Relaxed structures: Pm-3m NbIr3(100) on Fm-3m Ag(100)

5 cells of NbIr3(100) on 9 of Ag(100), with [02-1] along [011]; the film is strained by −0.4% and −0.4% in the plane and +0.4% along its normal. The learned potential PET-MAD placed the film on the substrate, for up to three pairs of terminations. DFT then relaxed up to 6 Å on each side of the interface, with the rest of the substrate held and the rest of the film rigid, and the same atoms of each slab alone.

The interface (54 Ag, 45 Ir and 15 Nb atoms), relaxed in r2SCAN+rVV10:
114
Lattice="8.6606 0 0 0 8.6606 0 0 0 35.84" pbc="T T F"
Ag 1.441 1.445 6.821
Ag 4.328 1.445 6.821
Ag 7.215 1.445 6.821
Ag 1.441 4.332 6.821
Ag 4.328 4.332 6.821
Ag 7.215 4.332 6.821
Ag 1.441 7.219 6.821
Ag 4.328 7.219 6.821
Ag 7.215 7.219 6.821
Ag 2.885 0 8.829
Ag 5.772 0 8.829
Ag 8.659 0 8.829
Ag 2.885 2.887 8.829
Ag 5.772 2.887 8.829
Ag 8.659 2.887 8.829
Ag 2.885 5.774 8.829
Ag 5.772 5.774 8.829
Ag 8.659 5.774 8.829
Ag 1.444 1.445 10.875
Ag 4.331 1.445 10.875
Ag 7.218 1.445 10.875
Ag 1.444 4.332 10.875
Ag 4.331 4.332 10.875
Ag 7.218 4.332 10.875
Ag 1.444 7.219 10.875
Ag 4.331 7.219 10.875
Ag 7.218 7.219 10.875
Ag 5.795 0.038 12.867
Ag 0.017 2.847 12.879
Ag 2.947 2.849 12.932
Ag 5.716 5.815 12.937
Ag 8.646 5.816 12.876
Ag 2.861 8.63 12.866
Ag 8.658 0.001 12.998
Ag 5.818 2.961 12.965
Ag 2.844 5.705 12.963
Ag 4.497 1.419 14.857
Ag 1.41 4.133 14.86
Ag 7.266 4.528 14.86
Ag 4.154 7.252 14.856
Ag 1.637 1.224 15.046
Ag 7.013 7.439 15.046
Ag 7.397 1.655 15.096
Ag 1.252 7.008 15.097
Ag 4.333 4.339 15.231
Ag 8.652 0.004 17.147
Ag 3.403 2.324 17.118
Ag 5.237 6.364 17.126
Ag 5.826 0.645 17.172
Ag 0.604 2.757 17.158
Ag 6.477 3.461 17.19
Ag 2.154 5.214 17.197
Ag 8.031 5.914 17.163
Ag 2.818 8.033 17.169
Ir 7.756 1.735 19.348
Ir 0.884 6.937 19.348
Ir 4.32 0.005 19.416
Nb 1.728 0.919 19.367
Nb 5.13 2.595 19.429
Ir 2.572 3.491 19.428
Nb 8.651 4.335 19.426
Ir 6.068 5.18 19.427
Nb 3.51 6.076 19.43
Nb 6.913 7.754 19.368
Ir 8.651 0.005 21.25
Ir 6.059 0.867 21.285
Ir 3.442 1.731 21.305
Ir 0.843 2.598 21.294
Ir 6.921 3.456 21.299
Ir 4.32 4.335 21.306
Ir 1.719 5.215 21.3
Ir 7.798 6.073 21.294
Ir 5.199 6.94 21.305
Ir 2.581 7.804 21.285
Ir 4.32 0.005 23.271
Nb 1.717 0.867 23.299
Ir 7.786 1.731 23.266
Nb 5.189 2.6 23.3
Ir 2.584 3.469 23.271
Nb 8.65 4.335 23.295
Ir 6.056 5.202 23.271
Nb 3.451 6.071 23.3
Ir 0.854 6.94 23.266
Nb 6.923 7.804 23.298
Ir 8.649 0.006 25.199
Ir 6.053 0.871 25.2
Ir 3.453 1.738 25.199
Ir 0.856 2.603 25.2
Ir 6.917 3.47 25.199
Ir 4.321 4.335 25.2
Ir 1.721 5.202 25.199
Ir 7.785 6.068 25.2
Ir 5.185 6.934 25.199
Ir 2.588 7.8 25.2
Ir 4.32 0.004 27.181
Nb 1.723 0.872 27.238
Ir 7.784 1.736 27.181
Nb 5.187 2.604 27.238
Ir 2.588 3.468 27.181
Nb 8.652 4.336 27.238
Ir 6.052 5.2 27.181
Nb 3.455 6.068 27.238
Ir 0.856 6.932 27.181
Nb 6.92 7.801 27.238
Ir 8.654 0.004 29.012
Ir 6.055 0.87 29.012
Ir 3.458 1.736 29.012
Ir 0.859 2.602 29.012
Ir 6.922 3.468 29.012
Ir 4.323 4.334 29.012
Ir 1.725 5.201 29.012
Ir 7.787 6.066 29.012
Ir 5.19 6.933 29.012
Ir 2.591 7.798 29.012

The strained slab of Pm-3m NbIr3(100) alone (45 Ir and 15 Nb atoms), relaxed in r2SCAN+rVV10:
60
Lattice="8.6606 0 0 0 8.6606 0 0 0 23.04" pbc="T T F"
Nb 1.72 0.875 6.68
Nb 5.184 2.607 6.68
Nb 8.648 4.34 6.68
Nb 3.452 6.072 6.68
Nb 6.916 7.804 6.68
Ir 4.319 0.007 6.754
Ir 7.783 1.739 6.754
Ir 2.586 3.472 6.754
Ir 6.051 5.204 6.754
Ir 0.854 6.936 6.754
Ir 8.649 0.008 8.614
Ir 6.051 0.874 8.614
Ir 3.452 1.74 8.614
Ir 0.854 2.606 8.614
Ir 6.916 3.472 8.614
Ir 4.318 4.338 8.614
Ir 1.72 5.204 8.614
Ir 7.783 6.07 8.614
Ir 5.184 6.936 8.614
Ir 2.586 7.803 8.614
Ir 4.318 0.008 10.576
Nb 1.72 0.874 10.603
Ir 7.783 1.74 10.576
Nb 5.184 2.606 10.603
Ir 2.586 3.472 10.576
Nb 8.649 4.338 10.603
Ir 6.05 5.205 10.576
Nb 3.452 6.071 10.603
Ir 0.854 6.937 10.576
Nb 6.916 7.803 10.603
Ir 8.648 0.009 12.509
Ir 6.051 0.874 12.509
Ir 3.451 1.741 12.509
Ir 0.855 2.606 12.509
Ir 6.915 3.473 12.509
Ir 4.319 4.338 12.509
Ir 1.719 5.205 12.509
Ir 7.783 6.071 12.509
Ir 5.183 6.937 12.509
Ir 2.587 7.803 12.509
Ir 4.318 0.006 14.491
Nb 1.721 0.875 14.548
Ir 7.782 1.739 14.491
Nb 5.186 2.607 14.548
Ir 2.586 3.471 14.491
Nb 8.65 4.339 14.548
Ir 6.05 5.203 14.491
Nb 3.453 6.071 14.548
Ir 0.854 6.935 14.491
Nb 6.918 7.803 14.548
Ir 8.652 0.007 16.322
Ir 6.053 0.872 16.322
Ir 3.456 1.739 16.322
Ir 0.857 2.605 16.322
Ir 6.92 3.471 16.322
Ir 4.321 4.337 16.322
Ir 1.724 5.204 16.322
Ir 7.785 6.069 16.322
Ir 5.188 6.936 16.322
Ir 2.589 7.801 16.322

The interface (54 Ag, 45 Ir and 15 Nb atoms), relaxed in r2SCAN+rVV10:
114
Lattice="8.6606 0 0 0 8.6606 0 0 0 35.84" pbc="T T F"
Ag 1.441 1.445 6.85
Ag 4.328 1.445 6.85
Ag 7.215 1.445 6.85
Ag 1.441 4.332 6.85
Ag 4.328 4.332 6.85
Ag 7.215 4.332 6.85
Ag 1.441 7.219 6.85
Ag 4.328 7.219 6.85
Ag 7.215 7.219 6.85
Ag 2.885 0 8.858
Ag 5.772 0 8.858
Ag 8.659 0 8.858
Ag 2.885 2.887 8.858
Ag 5.772 2.887 8.858
Ag 8.659 2.887 8.858
Ag 2.885 5.774 8.858
Ag 5.772 5.774 8.858
Ag 8.659 5.774 8.858
Ag 1.444 1.445 10.904
Ag 4.331 1.445 10.904
Ag 7.218 1.445 10.904
Ag 1.444 4.332 10.904
Ag 4.331 4.332 10.904
Ag 7.218 4.332 10.904
Ag 1.444 7.219 10.904
Ag 4.331 7.219 10.904
Ag 7.218 7.219 10.904
Ag 2.927 0.019 12.904
Ag 5.799 2.863 12.904
Ag 5.754 5.812 12.909
Ag 8.638 8.636 12.908
Ag 5.784 0.007 13.023
Ag 0.068 2.843 12.984
Ag 2.933 2.949 12.978
Ag 8.62 5.707 12.976
Ag 2.826 5.817 12.969
Ag 1.635 1.406 14.88
Ag 7.186 4.164 14.882
Ag 4.347 4.513 14.878
Ag 1.286 7.228 14.878
Ag 7.43 1.25 15.087
Ag 4.55 1.646 15.09
Ag 7.04 7.031 15.084
Ag 4.155 7.421 15.086
Ag 1.451 4.318 15.308
Ag 3.006 0.61 17.145
Ag 5.2 5.859 17.137
Ag 8.603 8.047 17.144
Ag 5.803 -0.001 17.174
Ag 0.569 2.196 17.192
Ag 6.427 2.794 17.154
Ag 3.614 3.419 17.194
Ag 8.014 5.238 17.183
Ag 2.385 6.452 17.184
Ir 7.545 0.887 19.312
Ir 4.918 1.736 19.313
Ir 6.696 6.921 19.311
Ir 4.069 7.77 19.312
Ir 2.314 2.588 19.387
Ir 8.397 3.493 19.385
Ir 5.806 4.33 19.362
Ir 3.218 5.167 19.386
Ir 0.64 6.07 19.385
Ir 1.476 8.659 19.362
Nb 3.215 0.859 21.135
Nb 6.667 2.591 21.134
Nb 4.947 6.068 21.135
Nb 8.4 7.799 21.134
Ir 0.599 1.723 21.247
Ir 4.083 3.451 21.248
Nb 1.477 4.329 21.157
Ir 7.531 5.208 21.247
Ir 2.355 6.935 21.247
Ir 5.807 8.659 21.205
Ir 7.533 0.863 23.188
Ir 4.943 1.725 23.188
Ir 2.345 2.592 23.189
Ir 8.401 3.461 23.189
Ir 5.808 4.329 23.189
Ir 3.214 5.197 23.19
Ir 0.609 6.066 23.19
Ir 6.672 6.933 23.188
Ir 4.081 7.795 23.188
Ir 1.477 8.659 23.189
Nb 3.21 0.866 25.081
Ir 0.61 1.73 25.127
Nb 6.674 2.599 25.081
Ir 4.074 3.462 25.127
Nb 1.478 4.331 25.081
Ir 7.539 5.194 25.127
Nb 4.942 6.063 25.081
Ir 2.342 6.926 25.127
Nb 8.406 7.795 25.081
Ir 5.807 8.658 25.127
Ir 7.539 0.862 27.093
Ir 4.942 1.73 27.092
Ir 2.343 2.594 27.093
Ir 8.406 3.463 27.092
Ir 5.807 4.326 27.093
Ir 3.209 5.195 27.092
Ir 0.611 6.058 27.093
Ir 6.674 6.927 27.092
Ir 4.075 7.79 27.093
Ir 1.477 8.659 27.092
Nb 3.212 0.866 28.993
Ir 0.612 1.729 28.969
Nb 6.677 2.598 28.993
Ir 4.076 3.461 28.969
Nb 1.48 4.33 28.993
Ir 7.541 5.193 28.969
Nb 4.945 6.062 28.993
Ir 2.344 6.925 28.969
Nb 8.409 7.795 28.993
Ir 5.809 8.657 28.969

The strained slab of Pm-3m NbIr3(100) alone (45 Ir and 15 Nb atoms), relaxed in r2SCAN+rVV10:
60
Lattice="8.6606 0 0 0 8.6606 0 0 0 23.04" pbc="T T F"
Ir 7.545 0.865 6.714
Ir 4.947 1.731 6.714
Ir 2.349 2.597 6.714
Ir 8.412 3.463 6.714
Ir 5.813 4.329 6.714
Ir 3.215 5.196 6.714
Ir 0.617 6.061 6.714
Ir 6.679 6.927 6.714
Ir 4.081 7.793 6.714
Ir 1.483 8.66 6.714
Nb 3.215 0.865 8.454
Nb 6.68 2.597 8.454
Nb 1.483 4.33 8.454
Nb 4.947 6.062 8.454
Nb 8.412 7.794 8.454
Ir 5.813 -0.001 8.575
Ir 0.617 1.731 8.575
Ir 4.081 3.464 8.575
Ir 7.545 5.196 8.575
Ir 2.349 6.928 8.575
Ir 7.545 0.865 10.519
Ir 4.947 1.731 10.519
Ir 2.349 2.597 10.519
Ir 8.412 3.463 10.519
Ir 5.813 4.329 10.519
Ir 3.215 5.195 10.519
Ir 0.617 6.061 10.519
Ir 6.679 6.928 10.519
Ir 4.081 7.794 10.519
Ir 1.483 8.66 10.519
Nb 3.216 0.867 12.415
Nb 6.68 2.599 12.415
Nb 1.484 4.331 12.415
Nb 4.948 6.063 12.415
Nb 8.412 7.795 12.415
Ir 0.616 1.73 12.461
Ir 4.08 3.462 12.461
Ir 7.545 5.194 12.461
Ir 2.348 6.926 12.461
Ir 5.812 8.659 12.461
Ir 7.545 0.862 14.426
Ir 4.948 1.731 14.426
Ir 2.349 2.594 14.426
Ir 8.412 3.463 14.426
Ir 5.813 4.326 14.426
Ir 3.215 5.195 14.426
Ir 0.617 6.059 14.426
Ir 6.68 6.927 14.426
Ir 4.081 7.791 14.426
Ir 1.483 8.659 14.426
Nb 3.218 0.866 16.326
Ir 0.618 1.729 16.303
Nb 6.683 2.598 16.326
Ir 4.082 3.461 16.303
Nb 1.486 4.331 16.326
Ir 7.547 5.194 16.303
Nb 4.95 6.063 16.326
Ir 2.35 6.926 16.303
Nb 8.415 7.795 16.326
Ir 5.814 8.658 16.303
